Relaxed surfaces of SrBaSiO4 (P3)

Miller indices refer to the conventional cell with roughly a = 5.8 Å, c = 7.5 Å. A slab's termination, or an adsorbate's site, needn't be the most stable one. Unless it was free, the lattice is the bulk crystal's, which may come from another functional.

A (0001) slab (8 Ba, 32 O, 8 Si and 8 Sr atoms), relaxed in r2SCAN with the first 26 atoms held:
56
Lattice="5.8269 0 0 0 10.0925 0 0 0 30.7608" pbc="T T F"
Sr 2.913 1.682 13.051
Sr 0 6.728 13.051
O 5.469 1.878 13.162
O 1.466 3.798 13.162
O 4.719 4.417 13.162
O 2.556 6.924 13.162
O 4.379 8.844 13.162
O 1.805 9.463 13.162
Si 0 3.364 13.782
Si 2.913 8.41 13.782
Ba 0 0 15.407
O 2.913 1.682 15.354
O 0 3.364 15.387
Ba 2.913 5.046 15.407
O 0 6.728 15.354
O 2.913 8.41 15.387
Si 2.913 1.682 16.963
Si 0 6.728 16.963
O 4.198 0.863 17.582
O 1.562 0.979 17.582
O 2.98 3.204 17.582
O 1.285 5.91 17.582
O 4.476 6.025 17.582
O 0.067 8.25 17.582
Ba 0 3.364 17.822
Ba 2.913 8.41 17.822
Ba 2.608 4.955 7.977
O 0.98 6.937 8.232
O 2.423 2.513 8.402
O 4.379 6.113 9.45
Si 0.142 6.559 9.569
O 4.216 0.699 9.678
Si 2.954 1.737 9.718
Ba 2.809 8.528 9.891
O 1.021 5.297 10.188
O 1.741 0.884 10.432
Ba 0.087 2.981 10.478
O 0.223 7.787 10.65
O 3.355 2.924 10.788
Sr 5.777 9.963 11.625
Sr 2.953 5.079 11.686
Sr 0.042 9.97 19.144
Sr 2.918 5.239 19.238
Sr 2.934 2.008 20.022
O 2.19 7.315 20.291
O 5.323 1.845 20.426
O 1.325 3.8 20.392
O 2.115 9.954 20.667
O 4.677 4.395 20.904
Si 5.821 3.25 21.193
Si 2.656 8.517 21.317
Sr 0.143 6.562 21.442
O 4.314 8.551 21.409
O 1.739 8.301 22.647
Ba 0.155 0.294 22.714
O 0.318 2.785 22.695

A (0001) slab (4 Ba, 16 O, 4 Si and 4 Sr atoms), relaxed in r2SCAN with the first 11 atoms held:
28
Lattice="5.8269 0 0 -2.9135 5.0463 0 0 0 29.3956" pbc="T T F"
Si 2.913 1.682 13.184
O 4.198 0.863 13.802
O 1.562 0.979 13.802
O 2.98 3.204 13.802
Ba 0 3.364 14.042
Sr 0 0 15.354
Sr 2.913 1.682 16.725
O -0.357 1.878 16.836
O 1.466 3.798 16.836
O -1.108 4.417 16.836
Si 0 3.364 17.456
Sr 0 0 7.822
O -0.357 1.851 9.216
O 1.489 3.812 9.216
O -1.132 4.43 9.216
Sr 2.913 1.682 9.382
Si 0 3.364 9.809
O 0 3.364 11.417
O 2.913 1.682 11.576
Ba 0 0 11.708
O 2.913 1.682 18.972
O 0 3.364 19.054
Ba 0 0 19.294
Si 2.913 1.682 20.607
O 1.638 0.823 21.137
O 4.295 1.007 21.137
O 2.807 3.216 21.137
Ba 0 3.364 21.521

A (11-20) slab (8 Ba, 32 O, 8 Si and 8 Sr atoms), relaxed in r2SCAN with the first 24 atoms held:
56
Lattice="7.4537 0 0 0 10.0925 0 0 0 27.3574" pbc="T T F"
O 1.503 8.214 11.807
Sr 0.021 0 12.165
Ba 3.748 0 12.165
O 5.923 1.842 12.232
Sr 1.391 3.364 12.165
O 3.695 3.364 12.165
Si 5.304 3.364 12.165
Si 2.123 6.728 12.165
O 3.727 6.728 12.165
Ba 6.163 6.728 12.165
O 5.923 4.183 13.45
O 1.503 6.295 13.63
O 5.923 9.114 13.727
O 1.503 0.63 13.97
O 1.503 3.168 14.721
Si 2.123 1.682 15.078
O 3.727 1.682 15.078
Ba 6.163 1.682 15.078
Sr 0.021 5.046 15.078
Ba 3.748 5.046 15.078
O 5.923 6.888 15.145
Sr 1.391 8.41 15.078
O 3.695 8.41 15.078
Si 5.304 8.41 15.078
O 1.086 0.931 8.255
O 4.603 8.942 8.342
O 7.265 7.9 8.567
Ba 5.85 1.119 8.816
O 3.508 2.099 8.957
Sr 1.934 8.95 8.99
Sr 7.348 5.338 9.246
Si 5.736 8.115 9.171
Si 1.913 1.896 9.269
O 1.225 3.37 9.418
O 5.278 6.592 9.523
Ba 3.606 4.716 9.771
O 5.906 9.043 10.556
O 1.774 1.12 10.747
O 5.9 4.101 10.817
O 1.477 5.683 11.06
O 5.911 9.256 16.367
O 1.521 1.19 16.534
O 5.921 4.008 16.667
O 1.84 5.953 16.746
Ba 3.622 9.894 17.448
O 1.248 8.461 17.588
O 5.349 1.614 17.792
Si 1.933 7.034 18.029
Sr 7.385 0.385 18.061
Si 5.73 3.171 18.105
Ba 5.862 6.298 18.284
O 3.509 7.321 18.371
Sr 1.944 4.125 18.667
O 7.218 3.087 18.808
O 4.538 4.005 18.849
O 1.054 6.288 19.179

A (10-10) slab (12 Ba, 48 O, 12 Si and 12 Sr atoms), relaxed in r2SCAN with the first 34 atoms held:
84
Lattice="7.4537 0 0 0 11.6538 0 0 0 30.9388" pbc="T T F"
Sr 0.021 2.913 12.946
Ba 3.748 2.913 12.946
Sr 0.021 8.74 12.946
Ba 3.748 8.74 12.946
O 1.503 1.108 13.576
O 1.503 6.935 13.576
O 1.503 4.361 14.195
O 1.503 10.188 14.195
Si 2.123 0 14.628
O 3.727 0 14.628
Ba 6.163 0 14.628
Si 2.123 5.827 14.628
O 3.727 5.827 14.628
Ba 6.163 5.827 14.628
O 5.923 2.847 14.788
O 5.923 8.674 14.788
O 1.503 0.357 16.114
O 1.503 6.184 16.114
Sr 1.391 2.913 16.31
O 3.695 2.913 16.31
Si 5.304 2.913 16.31
Sr 1.391 8.74 16.31
O 3.695 8.74 16.31
Si 5.304 8.74 16.31
O 5.923 4.265 17.014
O 5.923 10.092 17.014
O 5.923 1.629 17.129
O 5.923 7.456 17.129
Sr 0.021 0 17.993
Ba 3.748 0 17.993
Sr 0.021 5.827 17.993
Ba 3.748 5.827 17.993
O 1.503 4.022 18.622
O 1.503 9.849 18.622
Sr 0.144 5.851 7.929
Ba 3.082 0.151 8.615
O 1.121 4.046 8.771
O 1.183 7.558 8.975
O 3.449 9.157 9.028
O 1.016 10.223 9.133
O 3.471 2.702 9.292
O 5.898 5.706 9.471
Si 1.923 8.921 9.536
Ba 5.972 8.934 9.544
O 5.499 0.031 9.631
Ba 6.038 2.805 9.622
O 1.103 1.612 9.776
Si 1.946 3.023 9.763
Si 5.479 5.89 11.064
Sr 1.622 6.13 11.166
O 1.771 8.842 11.187
Si 5.147 11.65 11.226
O 1.843 3.654 11.276
O 3.988 6.464 11.301
Sr 1.096 11.479 11.358
O 3.539 11.588 11.393
O 6.507 7.017 11.687
O 5.774 4.448 11.836
O 5.913 10.327 11.893
O 5.856 1.288 11.969
O 1.65 7.283 19.136
O 1.392 1.451 19.474
O 3.869 8.856 19.542
Si 2.268 8.743 19.606
Ba 6.393 8.719 19.642
O 3.619 2.909 19.724
Ba 6.029 2.917 19.721
O 5.727 0.092 19.758
Si 2.023 2.963 19.786
O 5.768 5.726 19.792
O 1.354 3.515 21.212
O 1.786 8.955 21.158
Sr 1.417 6.131 21.312
Sr 1.383 11.394 21.317
Si 5.416 5.905 21.403
Si 5.516 11.606 21.389
O 3.829 6.272 21.654
O 6.331 10.247 21.808
O 3.933 11.444 21.799
O 6.342 7.179 21.869
O 6.406 1.186 22.046
O 5.941 4.56 22.159
Ba 4.254 8.807 22.389
Sr 7.32 3.028 22.956

A (01-12) slab (8 Ba, 32 O, 8 Si and 8 Sr atoms), relaxed in r2SCAN with the first 28 atoms held:
56
Lattice="5.8269 0 0 0 12.5466 0 0 0 28.8173" pbc="T T F"
Ba 2.913 0.586 11.937
O 2.913 8.96 11.924
O 4.719 5.458 12.062
O 0.067 0.572 12.225
Si 0 6.674 12.188
O 1.466 5.956 12.43
Sr 2.913 4.071 12.88
Ba 0 10.345 12.88
O 4.476 2.362 13.547
Si 0 1.429 13.627
O 1.285 2.455 13.615
O 5.469 7.5 13.57
Sr 2.913 7.592 13.776
O 2.913 11.686 13.896
O 0 0.473 14.921
Ba 0 4.645 14.935
O 1.805 9.518 15.06
O 2.98 4.632 15.223
Si 2.913 10.733 15.186
O 4.379 10.016 15.428
Ba 2.913 1.858 15.878
Sr 0 8.131 15.878
O 1.562 6.422 16.545
Si 2.913 5.488 16.625
O 4.198 6.515 16.613
O 2.556 11.56 16.568
Sr 0 11.651 16.774
O 0 3.199 16.894
O 3.616 4.157 8.666
O 1.515 2.065 8.972
Ba 0.007 9.19 9.087
O 2.91 8.869 9.246
Si 2.828 2.94 9.42
Sr 0.021 0.274 9.842
O 4.042 1.909 9.926
Sr 5.661 3.7 10.227
Ba 2.931 6.385 10.161
O 1.556 10.822 10.482
O 4.286 10.812 10.484
Si 2.918 9.87 10.558
O 2.186 3.767 10.702
O 0 7.459 10.759
O 0.627 9.409 17.662
O 2.903 4.67 18.028
Ba 3.055 8.752 18.082
O 4.426 1.326 18.213
Si 5.776 2.289 18.257
O 1.353 1.438 18.414
Ba 5.805 5.71 18.658
Sr 2.784 11.974 19.027
O 4.7 10.629 19.073
Si 0.119 9.557 19.227
Sr 3.039 2.927 19.492
O 5.558 3.286 19.557
O 5.364 8.07 19.597
O 1.459 10.135 19.936
